Relaxed structures from a DFT study of these cases:
- an O vacancy with added H near the interface of HfO2/SiO2 on Si0.75Ge0.25(001) strained to Si
- an O vacancy near the interface of HfO2/SiO2 on Si0.75Ge0.25(001) strained to Si

They can include metastable forms and reference structures, such as a clean host or a free molecule. Learned potentials proposed many of the starting structures, and made any amorphous part.

A periodic cell (Ge22H5Hf33O129Si100, charge -1), relaxed in r2SCAN:
289
Lattice="10.8885 0 0 0 10.8885 0 1.0626 -0.3853 38.1647" pbc="T T T"
O 2.857 2.756 0.058
O 8.329 8.123 0.104
Si 4.06 3.856 0.218
Si 9.489 9.265 0.195
Si 1.608 1.742 0.325
Si 2.01 7.054 0.293
Si 4.082 9.382 0.273
Si 7.219 6.975 0.397
Si 7.513 1.796 0.486
Si 9.155 3.564 0.479
Ge 2.842 0.05 1.537
Si 0.258 8.136 1.497
Si 8.529 0.044 1.63
Si 5.69 2.771 1.606
Si 3.084 5.501 1.633
Ge 5.604 8.178 1.621
Ge 8.319 5.385 1.726
Ge 0.083 2.752 1.757
Si 4.309 1.37 2.935
Ge 1.574 4.205 2.994
Si 9.822 6.785 2.959
Si 1.536 9.517 2.97
Ge 7.036 9.606 2.966
Si 6.933 4.088 3.131
Si 4.355 6.802 3.102
Si 9.783 1.289 3.167
Ge 8.417 8.153 4.347
Si 5.631 0.037 4.368
Ge 2.947 2.73 4.356
Si 8.364 2.709 4.423
Si 0.219 5.504 4.431
Si 2.932 8.193 4.366
Si 0.274 -0.046 4.466
Si 5.67 5.472 4.51
Si 6.995 1.362 5.748
Si 1.604 1.365 5.807
Si 4.277 4.103 5.777
Si 9.754 4.091 5.778
Si 1.589 6.846 5.752
Si 7.057 6.827 5.83
Si 4.304 9.545 5.766
Si 9.757 9.516 5.768
Ge 8.373 -0.003 7.135
Ge 5.63 2.715 7.134
Si 2.984 0.038 7.166
Si 0.228 2.732 7.167
Ge 2.926 5.471 7.161
Si 8.433 5.468 7.173
Ge 0.206 8.15 7.157
Si 5.671 8.196 7.172
Si 9.755 1.36 8.527
Ge 7.016 4.11 8.534
Si 4.323 6.819 8.547
Ge 1.585 9.565 8.543
Si 4.313 1.372 8.58
Si 1.571 4.096 8.562
Si 9.759 6.802 8.588
Si 7.027 9.537 8.57
Si 5.7 0.036 9.938
Si 11.057 -0.001 9.92
Ge 8.368 2.68 9.946
Si 2.971 2.772 9.92
Si 5.651 5.466 9.929
Si 8.404 8.187 9.931
Si 11.138 5.467 9.951
Ge 2.96 8.168 9.965
Si 1.589 1.359 11.165
Si 9.738 4.105 11.237
Si 7.021 6.828 11.249
Si 4.367 9.569 11.278
Si 7.011 1.337 11.42
Si 4.331 4.12 11.355
Si 1.57 6.822 11.384
Si 9.731 9.533 11.37
Ge 11.084 2.674 12.521
Ge 2.934 0.028 12.58
Ge 8.373 5.458 12.634
Si 3.038 5.555 12.725
Ge 5.697 8.184 12.679
Si 8.347 -0.055 12.808
Si 5.679 2.755 12.777
Si 11.119 8.213 12.771
Ge 1.577 4.102 13.871
Si 9.785 1.332 14.02
Si 4.302 1.333 14.055
Si 9.679 6.84 14.087
Si 1.733 9.496 14.066
Si 7.041 4.145 14.153
Si 4.32 6.957 14.181
Ge 6.998 9.468 14.332
Si 2.644 2.501 15.192
Si 10.912 5.228 15.219
Si 0.532 0.199 15.271
Si 8.742 2.969 15.296
Si 6.09 5.955 15.39
Si 5.061 10.441 15.391
Si 7.964 7.576 15.576
O 1.566 1.396 15.733
Si 3.425 8.641 15.726
O 9.85 4.088 15.812
H 0.781 5.848 16.327
O 3.102 3.313 16.532
O 8.201 2.195 16.64
H 5.458 0.071 16.737
O 10.979 10.411 16.711
H 4.352 8.105 16.813
O 5.445 5.588 16.873
O 2.134 8.671 16.855
O 8.516 7.764 17.157
Si 1.005 9.458 17.675
Si 7.909 2.71 18.139
Si 2.658 3.424 18.074
O 6.547 3.579 18.073
O 1.133 4.022 18.234
Si 5.427 4.732 18.222
O 10.047 5.901 18.214
Si 9.568 7.443 18.355
O 10.853 8.413 18.359
O 9.289 3.43 18.654
O 3.911 4.298 18.669
O 2.721 1.959 18.754
Si 10.549 4.474 18.808
O 1.736 10.347 18.839
O 7.475 1.496 19.102
O 5.993 5.607 19.471
Si 2.015 0.825 19.651
O 8.84 7.648 19.837
O 0.566 1.445 20.086
O 6.701 10.06 20.137
Si 7.552 0.547 20.388
O 10.751 4.691 20.396
O 9.151 0.274 20.588
O 2.89 0.568 20.994
Si 6.387 5.172 20.972
Si 10.392 1.069 21.213
O 7.828 4.513 21.258
Si 9.146 7.959 21.398
Hf 6.002 8.772 21.431
O 5.272 4.137 21.583
O 6.368 6.633 21.709
O 10.326 8.925 21.724
O 7.081 1.201 21.787
O 3.24 5.738 21.814
Hf 9.716 4.461 21.982
O 10.004 2.413 22.11
O 4.154 8.208 22.064
O 2.83 3.128 22.307
Si 3.876 4.344 22.336
O 9.309 6.565 22.279
O 1.546 7.689 22.275
O 7.823 8.552 22.252
O 11.051 0.271 22.469
Si 3.002 7.164 22.519
O 5.4 10.241 22.705
Hf 3.113 1.013 22.898
Hf 0.675 9.215 23.246
O 11.283 4.813 23.309
O 2.571 9.94 23.423
Hf 7.555 6.608 23.514
Hf 6.564 0.824 23.662
O 4.877 1.917 23.71
O 1.578 1.798 23.884
O 3.826 4.568 23.999
O 6.45 4.968 23.984
Hf 10.421 1.518 24.112
O 8.843 4.84 24.133
O 8.392 1.944 24.177
O 3.319 7.175 24.196
O 5.857 7.577 24.237
Hf 1.829 3.809 24.323
Hf 4.428 9.165 24.257
O 11.453 7.81 24.792
Hf 10.411 6.019 24.886
O 10.621 10.571 24.874
O 8.714 7.437 24.959
O 6.205 10.122 25.028
Hf 5.017 5.886 25.146
O 3.698 0.305 25.21
Hf 7.487 3.575 25.17
O 10.985 3.049 25.41
O 1.359 5.459 25.627
O 6.551 1.643 25.686
Hf 4.517 2.164 25.846
O 2.699 2.991 26.051
O 5.566 3.977 26.099
Hf 2.138 7.297 26.151
O 3.695 8.748 26.168
O 6.687 6.237 26.485
O 3.738 6 26.664
O 8.586 9.748 26.675
O 9.779 5.976 26.769
Hf 6.801 -0.267 26.891
Hf 8.279 7.561 26.944
Hf 10.507 10.395 26.929
O 1.439 0.751 26.995
O 1.261 9.093 27.015
Hf 3.006 10.448 27.044
O 7.979 3.727 27.064
O 9.909 1.427 27.176
Hf 0.927 2.692 27.304
O 4.669 0.874 27.5
O 6.472 8.797 27.702
Hf 6.494 4.887 28.052
O 1.927 6.885 28.22
O 9.951 7.925 28.18
O 7.247 1.107 28.332
O 10.374 3.884 28.351
Hf 8.862 2.464 28.523
O 2.224 3.773 28.469
O 4.886 3.657 28.634
Hf 3.362 5.454 28.646
O 8.009 6.141 28.71
Hf 9.942 5.827 28.901
O 5.208 6.372 28.999
O 2.757 9.694 29.012
O 10.609 10.313 29.019
Hf 0.817 8.487 29.123
Hf 5.581 1.854 29.35
O 0.915 1.844 29.497
Hf 5.749 8.311 29.536
O 7.288 3.438 29.554
O 5.392 10.464 29.81
O 3.713 1.482 30.045
Hf 2.347 2.949 30.346
O 11.057 6.911 30.263
O 9.265 1.85 30.42
O 2.884 5.094 30.532
O 7.369 8.19 30.51
Hf 10.888 0.465 30.73
Hf 3.585 10.337 30.667
O 9.528 4.636 30.886
O 4.387 8.447 31.036
O 0.91 9.336 31.033
O 5.841 2.473 31.386
Hf 7.918 3.214 31.542
O 1.935 0.828 31.751
O 1.045 3.658 31.804
Si 10.566 4.474 32.105
Si 7.7 8.381 32.08
O 3.496 3.358 32.215
O 7.061 4.902 32.214
O 9.161 7.817 32.342
Hf 11.154 7.842 32.288
O 9.872 0.067 32.423
O 2.381 7.186 32.41
O 7.453 9.926 32.461
Hf 2.502 5.157 32.611
Si 4.823 2.574 32.662
O 7.797 1.678 32.776
O 11.223 5.785 32.769
O 3.199 9.812 32.849
O 6.489 7.565 32.894
O 4.249 1.092 33.03
Si 8.4 0.22 33.072
Si 2.736 0.45 33.139
O 4.714 5.918 33.085
Hf 4.042 7.926 33.108
O 9.744 3.558 33.203
Si 6.365 5.912 33.232
O 5.435 3.294 33.991
O 11.186 8.699 34.075
O 1.914 0.757 34.457
O 2.432 5.167 34.571
O 7.179 5.816 34.642
O 8.256 0.039 34.694
Si 9.969 3.409 34.867
O 3.406 7.58 34.962
O 11.499 2.861 35.194
O 8.776 2.481 35.401
O 9.63 4.892 35.4
O 9.251 7.448 35.377
O 3.48 2.522 35.462
Si 5.108 2.775 35.523
Si 10.75 8.117 35.51
Si 1.949 1.94 35.579
Si 8.482 6.039 35.604
Si 2.43 6.418 35.595
Si 7.797 1.213 35.708
O 6.184 1.538 35.651
O 11.809 6.947 35.86
O 5.448 3.772 36.767
O 10.818 9.192 36.755
O 1.86 1.252 37.039
O 2.84 5.85 37.062
O 7.871 5.965 37.104
O 8.122 0.752 37.209
H 5.792 9.569 37.226
H 10.707 3.609 37.32
O 4.032 7.897 37.955

A periodic cell (Ge22H5Hf33O129Si100, charge -1), relaxed in r2SCAN:
289
Lattice="10.8885 0 0 0 10.8885 0 1.0626 -0.3853 38.1647" pbc="T T T"
O 2.832 2.786 0.059
O 8.3 8.154 0.101
Si 4.042 3.878 0.217
Si 9.469 9.286 0.192
Si 1.588 1.765 0.327
Si 1.991 7.075 0.295
Si 4.057 9.408 0.272
Si 7.197 6.999 0.393
Si 7.495 1.817 0.487
Si 9.133 3.588 0.478
Ge 2.82 0.076 1.537
Si 0.234 8.157 1.495
Si 8.509 0.068 1.632
Si 5.668 2.792 1.603
Si 3.065 5.525 1.635
Ge 5.579 8.202 1.618
Ge 8.296 5.41 1.724
Ge 0.059 2.777 1.757
Si 4.283 1.398 2.935
Ge 1.547 4.233 2.994
Si 9.795 6.812 2.958
Si 1.508 9.545 2.965
Ge 7.008 9.634 2.964
Si 6.907 4.115 3.126
Si 4.328 6.831 3.104
Si 9.758 1.317 3.169
Ge 8.388 8.181 4.345
Si 5.602 0.066 4.368
Si 8.336 2.739 4.421
Ge 2.921 2.759 4.355
Si 0.19 5.532 4.43
Si 2.901 8.225 4.363
Si 0.248 -0.02 4.465
Si 5.644 5.498 4.507
Si 6.962 1.397 5.747
Si 1.552 6.883 5.75
Si 1.575 1.393 5.804
Si 4.248 4.135 5.775
Si 9.722 4.122 5.778
Si 7.029 6.854 5.827
Si 9.726 9.547 5.766
Si 4.271 9.576 5.764
Ge 8.342 0.032 7.127
Ge 5.599 2.751 7.139
Si 2.953 0.07 7.168
Si 11.086 2.762 7.16
Ge 2.895 5.511 7.151
Si 8.399 5.498 7.177
Si 5.639 8.222 7.162
Ge 11.053 8.179 7.164
Si 9.717 1.399 8.521
Si 1.537 4.141 8.544
Ge 6.982 4.147 8.546
Si 4.293 6.85 8.544
Ge 1.547 9.598 8.543
Si 4.277 1.409 8.584
Si 9.715 6.833 8.603
Si 6.989 9.571 8.552
Si 11.015 0.036 9.912
Si 5.679 0.072 9.925
Si 2.938 2.836 9.906
Si 5.609 5.501 9.942
Si 8.337 8.22 9.933
Ge 8.339 2.717 9.952
Si 11.099 5.484 9.951
Ge 2.931 8.201 9.959
Si 1.529 1.44 11.129
Si 9.689 4.15 11.259
Si 6.968 6.861 11.277
Si 4.344 9.607 11.262
Si 6.973 1.376 11.416
Si 4.311 4.138 11.377
Si 1.554 6.833 11.367
Si 9.666 9.575 11.352
Ge 2.941 0.154 12.496
Ge 11.024 2.7 12.544
Ge 8.292 5.467 12.66
Si 2.997 5.564 12.745
Ge 5.638 8.226 12.714
Si 11.043 8.206 12.697
Si 8.306 -0.006 12.816
Si 5.707 2.82 12.802
Si 1.575 9.671 13.848
Ge 1.533 4.114 13.892
Si 4.286 1.388 14.049
Si 9.694 1.4 14.075
Si 9.651 6.858 14.065
Si 6.883 4.321 14.229
Si 4.235 6.992 14.223
Ge 6.98 9.499 14.352
Si 2.624 2.529 15.208
Si 10.863 5.252 15.219
Si 0.479 0.256 15.269
Si 8.597 3.09 15.268
Si 3.175 8.832 15.317
Si 5.002 10.452 15.378
Si 8.011 7.63 15.597
O 1.548 1.409 15.74
O 9.773 4.143 15.804
Si 5.899 6.439 15.794
H 0.736 5.875 16.327
O 8.044 2.318 16.616
O 3.085 3.312 16.56
H 5.51 7.639 16.702
O 11.088 10.312 16.669
H 5.251 -0.008 16.786
O 2.358 8.678 16.779
O 5.435 5.287 16.892
O 8.65 7.85 17.142
Si 1.152 9.387 17.616
Si 2.621 3.381 18.099
Si 7.876 2.661 18.175
O 1.093 3.967 18.23
O 10.022 5.859 18.207
Si 5.379 4.621 18.327
Si 9.673 7.435 18.331
O 11.053 8.281 18.279
O 6.469 3.429 18.393
O 2.69 1.898 18.733
O 9.264 3.389 18.662
O 3.847 4.237 18.765
Si 10.518 4.435 18.806
O 1.846 10.261 18.805
O 7.618 1.318 19.023
O 5.943 5.604 19.501
Si 2.03 0.748 19.636
O 8.967 7.688 19.813
O 11.434 1.301 20.04
O 6.706 9.998 20.133
Si 7.57 0.476 20.381
O 10.746 4.662 20.39
O 9.146 0.179 20.698
O 2.895 0.532 20.991
Si 6.396 5.141 20.982
Si 10.413 1 21.227
O 7.842 4.487 21.259
Si 9.194 7.942 21.396
Hf 6.019 8.724 21.439
O 5.293 4.1 21.604
O 7.047 1.196 21.733
O 6.389 6.599 21.723
O 3.262 5.709 21.828
O 10.363 8.905 21.77
Hf 9.73 4.424 21.984
O 10.046 2.372 22.092
O 4.167 8.179 22.066
O 7.856 8.517 22.234
O 2.837 3.103 22.307
Si 3.891 4.311 22.344
O 9.333 6.534 22.259
O 1.565 7.654 22.306
O 11.121 0.25 22.486
Si 3.025 7.135 22.534
O 5.434 10.205 22.703
Hf 3.114 0.991 22.894
O 11.298 4.783 23.312
Hf 0.71 9.192 23.277
O 2.607 9.913 23.433
Hf 7.588 6.584 23.509
Hf 6.578 0.815 23.628
O 4.882 1.886 23.695
O 1.603 1.783 23.909
O 3.848 4.533 24.009
O 6.473 4.949 23.991
Hf 10.446 1.501 24.115
O 8.412 1.927 24.149
O 8.865 4.823 24.131
O 3.351 7.148 24.209
O 5.887 7.56 24.233
Hf 1.847 3.793 24.334
Hf 4.46 9.147 24.264
O 11.476 7.789 24.817
Hf 10.435 5.997 24.892
O 10.641 10.557 24.882
O 8.742 7.42 24.955
O 6.225 10.119 25.021
Hf 5.04 5.869 25.147
O 3.714 0.292 25.219
Hf 7.507 3.554 25.17
O 10.997 3.033 25.417
O 1.381 5.44 25.634
O 6.569 1.636 25.663
Hf 4.532 2.151 25.835
O 2.716 2.976 26.065
O 5.588 3.962 26.105
Hf 2.165 7.28 26.166
O 3.718 8.735 26.175
O 6.704 6.233 26.486
O 3.763 5.982 26.671
O 8.605 9.734 26.67
O 9.795 5.961 26.771
Hf 6.825 -0.271 26.88
Hf 8.301 7.551 26.94
Hf 10.526 10.38 26.939
O 1.455 0.737 27.005
O 1.286 9.084 27.022
Hf 3.026 10.439 27.049
O 7.997 3.718 27.063
O 9.922 1.411 27.182
Hf 0.944 2.679 27.313
O 4.687 0.877 27.498
O 6.484 8.801 27.7
Hf 6.511 4.881 28.051
O 1.951 6.873 28.228
O 9.976 7.917 28.172
O 7.258 1.104 28.325
O 10.389 3.875 28.355
Hf 8.877 2.455 28.525
O 2.235 3.765 28.478
O 4.898 3.662 28.642
Hf 3.388 5.439 28.656
O 8.028 6.136 28.709
Hf 9.96 5.818 28.903
O 5.228 6.371 29.004
O 2.776 9.687 29.019
O 10.621 10.302 29.025
Hf 0.838 8.478 29.129
Hf 5.591 1.849 29.347
O 0.922 1.835 29.501
Hf 5.76 8.313 29.533
O 7.3 3.43 29.553
O 5.405 10.47 29.816
O 3.722 1.482 30.044
O 11.069 6.906 30.265
O 9.274 1.843 30.423
Hf 2.352 2.943 30.354
O 2.894 5.088 30.539
O 7.38 8.194 30.507
Hf 10.896 0.458 30.735
Hf 3.6 10.339 30.672
O 9.536 4.634 30.883
O 4.402 8.45 31.04
O 0.92 9.332 31.038
O 5.846 2.474 31.386
Hf 7.924 3.212 31.542
O 1.943 0.828 31.752
O 1.048 3.656 31.809
Si 10.57 4.474 32.106
Si 7.707 8.378 32.078
O 3.497 3.353 32.221
O 7.065 4.9 32.211
O 9.166 7.812 32.34
Hf 11.16 7.84 32.292
O 9.877 0.065 32.429
O 2.387 7.184 32.409
O 7.46 9.922 32.465
Hf 2.507 5.155 32.615
Si 4.829 2.573 32.662
O 7.801 1.676 32.775
O 11.228 5.784 32.772
O 6.494 7.561 32.888
O 3.205 9.811 32.853
O 4.257 1.089 33.032
Si 8.404 0.218 33.075
Si 2.743 0.45 33.142
O 4.717 5.916 33.085
Hf 4.048 7.925 33.107
O 9.741 3.563 33.202
Si 6.368 5.909 33.228
O 5.437 3.298 33.991
O 11.186 8.706 34.074
O 1.916 0.761 34.456
O 2.433 5.173 34.576
O 7.179 5.816 34.639
O 8.253 0.043 34.698
Si 9.965 3.416 34.867
O 3.409 7.584 34.962
O 11.495 2.867 35.191
O 8.771 2.488 35.398
O 9.627 4.898 35.401
O 9.249 7.454 35.373
O 3.476 2.528 35.46
Si 5.104 2.783 35.523
Si 10.746 8.126 35.509
Si 1.945 1.948 35.576
Si 8.479 6.046 35.603
Si 2.429 6.427 35.596
Si 7.791 1.22 35.708
O 6.179 1.546 35.653
O 11.808 6.959 35.86
O 5.438 3.784 36.766
O 10.808 9.204 36.752
O 1.848 1.266 37.038
O 2.834 5.863 37.066
O 7.862 5.98 37.1
O 8.114 0.764 37.21
H 5.766 9.595 37.224
H 10.688 3.629 37.318
O 4.004 7.924 37.955

A periodic cell (Ge22H5Hf33O129Si100, charge +1), relaxed in r2SCAN:
289
Lattice="10.8885 0 0 0 10.8885 0 1.0626 -0.3853 38.1647" pbc="T T T"
O 2.83 2.781 0.093
O 8.296 8.152 0.138
Si 4.04 3.873 0.222
Si 9.467 9.281 0.199
Si 1.583 1.76 0.327
Si 1.988 7.067 0.294
Si 4.055 9.403 0.276
Si 7.195 6.991 0.398
Si 7.494 1.813 0.487
Si 9.131 3.585 0.483
Ge 2.815 0.07 1.541
Si 0.231 8.148 1.5
Si 8.506 0.064 1.636
Si 5.667 2.785 1.609
Si 3.063 5.519 1.64
Ge 5.574 8.192 1.622
Ge 8.291 5.401 1.732
Ge 0.053 2.767 1.762
Si 4.279 1.389 2.936
Ge 1.542 4.226 2.991
Si 9.792 6.803 2.96
Si 1.505 9.537 2.967
Ge 7.003 9.627 2.962
Si 6.902 4.106 3.134
Si 4.323 6.824 3.109
Si 9.753 1.31 3.175
Ge 8.381 8.172 4.343
Si 5.596 0.054 4.369
Si 8.331 2.73 4.427
Ge 2.914 2.75 4.351
Si 0.186 5.521 4.431
Si 2.896 8.216 4.367
Si 0.244 -0.029 4.468
Si 5.638 5.491 4.513
Si 6.958 1.382 5.747
Si 1.548 6.869 5.75
Si 1.571 1.385 5.803
Si 4.24 4.122 5.774
Si 9.717 4.115 5.779
Si 7.024 6.849 5.83
Si 9.72 9.534 5.763
Si 4.267 9.566 5.768
Ge 8.335 0.014 7.127
Ge 5.59 2.734 7.133
Si 2.947 0.06 7.168
Si 11.079 2.752 7.158
Ge 2.889 5.497 7.151
Si 8.394 5.489 7.177
Si 5.633 8.214 7.17
Ge 11.047 8.165 7.159
Si 9.712 1.383 8.513
Si 1.53 4.126 8.543
Ge 6.972 4.132 8.534
Si 4.286 6.835 8.544
Ge 1.541 9.582 8.535
Si 4.276 1.395 8.583
Si 9.709 6.825 8.6
Si 6.986 9.56 8.563
Si 11.01 0.022 9.903
Si 5.67 0.059 9.937
Ge 8.322 2.696 9.937
Si 2.931 2.815 9.901
Si 5.604 5.483 9.938
Si 11.094 5.478 9.945
Si 8.337 8.206 9.943
Ge 2.922 8.187 9.954
Si 1.538 1.406 11.122
Si 9.684 4.122 11.23
Si 6.952 6.846 11.277
Si 4.334 9.585 11.264
Si 6.971 1.365 11.426
Si 4.285 4.138 11.367
Si 1.537 6.83 11.364
Si 9.661 9.578 11.353
Ge 2.93 0.116 12.507
Ge 11.03 2.684 12.505
Ge 8.322 5.464 12.638
Si 2.983 5.567 12.741
Ge 5.633 8.213 12.716
Si 11.044 8.217 12.694
Si 8.294 -0.021 12.833
Si 5.629 2.765 12.792
Ge 1.556 4.054 13.866
Si 1.611 9.617 13.885
Si 9.767 1.352 14.043
Si 4.259 1.334 14.081
Si 9.627 6.883 14.054
Si 6.958 4.188 14.172
Si 4.269 6.944 14.23
Ge 6.968 9.478 14.367
Si 10.979 5.348 15.127
Si 2.621 2.497 15.246
Si 0.513 0.206 15.306
Si 8.611 2.933 15.285
Si 3.204 8.779 15.382
Si 5.013 10.425 15.425
Si 6.054 5.995 15.475
Si 7.967 7.602 15.614
O 1.534 1.397 15.783
O 9.764 4.228 15.874
H 0.791 5.904 16.304
O 3.087 3.32 16.561
O 8.221 2.188 16.673
H 9.466 4.685 16.695
O 11.088 10.266 16.687
H 5.271 -0.018 16.825
O 2.374 8.655 16.827
O 5.398 5.649 16.947
O 8.608 7.754 17.151
Si 1.153 9.361 17.667
O 6.602 3.629 18.009
Si 2.681 3.374 18.128
O 10.017 5.781 18.128
Si 7.909 2.695 18.194
O 1.158 3.988 18.282
Si 5.443 4.732 18.275
Si 9.663 7.379 18.343
O 11.045 8.219 18.253
O 9.331 3.384 18.647
O 2.736 1.888 18.744
O 3.947 4.236 18.705
O 1.825 10.267 18.829
Si 10.588 4.428 18.896
O 7.423 1.502 19.131
O 6.021 5.588 19.507
Si 2.057 0.755 19.681
O 8.972 7.616 19.806
O 0.588 1.347 20.067
O 6.697 10.043 20.136
Si 7.549 0.522 20.415
O 10.762 4.741 20.438
O 9.158 0.273 20.541
O 2.925 0.525 21.015
Si 6.423 5.165 21.021
Si 10.401 1.036 21.215
O 7.863 4.486 21.247
Si 9.208 7.946 21.393
Hf 6.02 8.78 21.488
O 5.307 4.128 21.607
O 6.419 6.637 21.719
O 10.397 8.91 21.68
O 7.109 1.176 21.811
O 3.273 5.722 21.82
O 4.169 8.193 22.012
O 10.036 2.405 22.073
Hf 9.724 4.441 22.055
O 7.886 8.56 22.222
O 2.876 3.104 22.312
O 9.335 6.557 22.272
O 1.571 7.664 22.291
Si 3.906 4.331 22.36
O 11.028 0.246 22.483
Si 3.035 7.154 22.521
O 5.403 10.253 22.735
Hf 3.159 1.002 22.938
O 11.316 4.799 23.323
Hf 0.703 9.196 23.259
O 2.589 9.923 23.43
Hf 7.597 6.636 23.54
Hf 6.595 0.824 23.706
O 4.915 1.924 23.737
O 1.599 1.782 23.876
O 3.851 4.567 24.014
O 6.49 4.991 23.983
Hf 10.446 1.5 24.134
O 8.88 4.841 24.124
O 8.422 1.957 24.171
O 3.366 7.183 24.195
O 5.891 7.606 24.217
Hf 1.858 3.795 24.347
Hf 4.443 9.176 24.296
O 11.487 7.798 24.803
Hf 10.449 6.012 24.917
O 10.648 10.56 24.889
O 8.76 7.445 24.973
Hf 5.049 5.896 25.149
O 6.226 10.129 25.055
O 3.718 0.304 25.203
Hf 7.509 3.579 25.185
O 11.014 3.039 25.418
O 1.396 5.45 25.642
O 6.59 1.649 25.705
Hf 4.549 2.168 25.877
O 2.726 2.977 26.061
O 5.592 3.983 26.085
Hf 2.169 7.292 26.175
O 3.724 8.748 26.19
O 6.717 6.24 26.478
O 3.773 6.002 26.669
O 8.605 9.749 26.69
O 9.806 5.969 26.785
Hf 6.819 10.615 26.928
O 1.458 0.747 27.003
Hf 8.306 7.567 26.967
O 1.285 9.089 27.026
Hf 10.526 10.392 26.953
O 8.004 3.733 27.07
Hf 3.02 10.448 27.066
O 9.927 1.426 27.186
Hf 0.944 2.686 27.329
O 4.695 0.86 27.503
O 6.501 8.784 27.718
Hf 6.518 4.893 28.059
O 1.956 6.881 28.232
O 9.977 7.924 28.19
O 7.268 1.108 28.352
O 10.395 3.884 28.365
Hf 8.883 2.465 28.541
O 2.249 3.764 28.479
O 4.912 3.645 28.612
Hf 3.387 5.444 28.658
O 8.029 6.15 28.714
Hf 9.962 5.824 28.924
O 5.232 6.362 29.008
O 2.773 9.7 29.024
O 10.628 10.31 29.032
Hf 0.841 8.486 29.141
Hf 5.601 1.859 29.366
O 0.928 1.841 29.501
O 7.306 3.445 29.562
Hf 5.767 8.304 29.553
O 5.411 10.459 29.813
O 3.732 1.485 30.052
O 11.079 6.911 30.276
O 9.282 1.856 30.434
Hf 2.357 2.944 30.363
O 2.906 5.088 30.54
O 7.385 8.185 30.526
Hf 10.902 0.464 30.747
Hf 3.609 10.34 30.678
O 9.54 4.647 30.892
O 4.4 8.447 31.047
O 0.922 9.339 31.046
O 5.852 2.483 31.396
Hf 7.931 3.222 31.556
O 1.948 0.838 31.757
O 1.053 3.666 31.812
Si 10.576 4.484 32.114
Si 7.711 8.381 32.097
O 3.5 3.357 32.229
O 7.069 4.906 32.225
Hf 11.163 7.847 32.303
O 9.881 0.069 32.436
O 2.391 7.191 32.42
O 9.171 7.817 32.362
O 7.462 9.928 32.472
Hf 2.514 5.163 32.62
Si 4.832 2.58 32.671
O 7.805 1.683 32.788
O 11.233 5.792 32.783
O 6.495 7.568 32.907
O 3.209 9.818 32.856
O 4.262 1.096 33.043
Si 8.407 0.223 33.081
Si 2.748 0.456 33.147
O 4.717 5.921 33.095
Hf 4.051 7.931 33.12
O 9.746 3.568 33.209
Si 6.368 5.915 33.24
O 5.437 3.304 34.003
O 11.194 8.706 34.091
O 1.92 0.766 34.462
O 2.43 5.17 34.583
O 8.258 0.045 34.706
O 7.178 5.818 34.655
Si 9.967 3.418 34.871
O 3.41 7.584 34.977
O 11.496 2.87 35.208
O 8.777 2.491 35.415
O 9.63 4.898 35.414
O 9.251 7.454 35.398
O 3.479 2.528 35.483
Si 5.106 2.783 35.528
Si 10.75 8.122 35.52
Si 1.945 1.95 35.579
Si 8.481 6.044 35.608
Si 2.429 6.425 35.6
Si 7.795 1.222 35.709
O 6.182 1.549 35.667
O 11.812 6.96 35.887
O 5.437 3.78 36.782
O 10.805 9.2 36.769
O 1.845 1.265 37.046
O 2.837 5.854 37.073
O 7.866 5.973 37.112
O 8.112 0.762 37.218
H 5.769 9.592 37.235
H 10.698 3.64 37.334
O 3.998 7.922 37.973
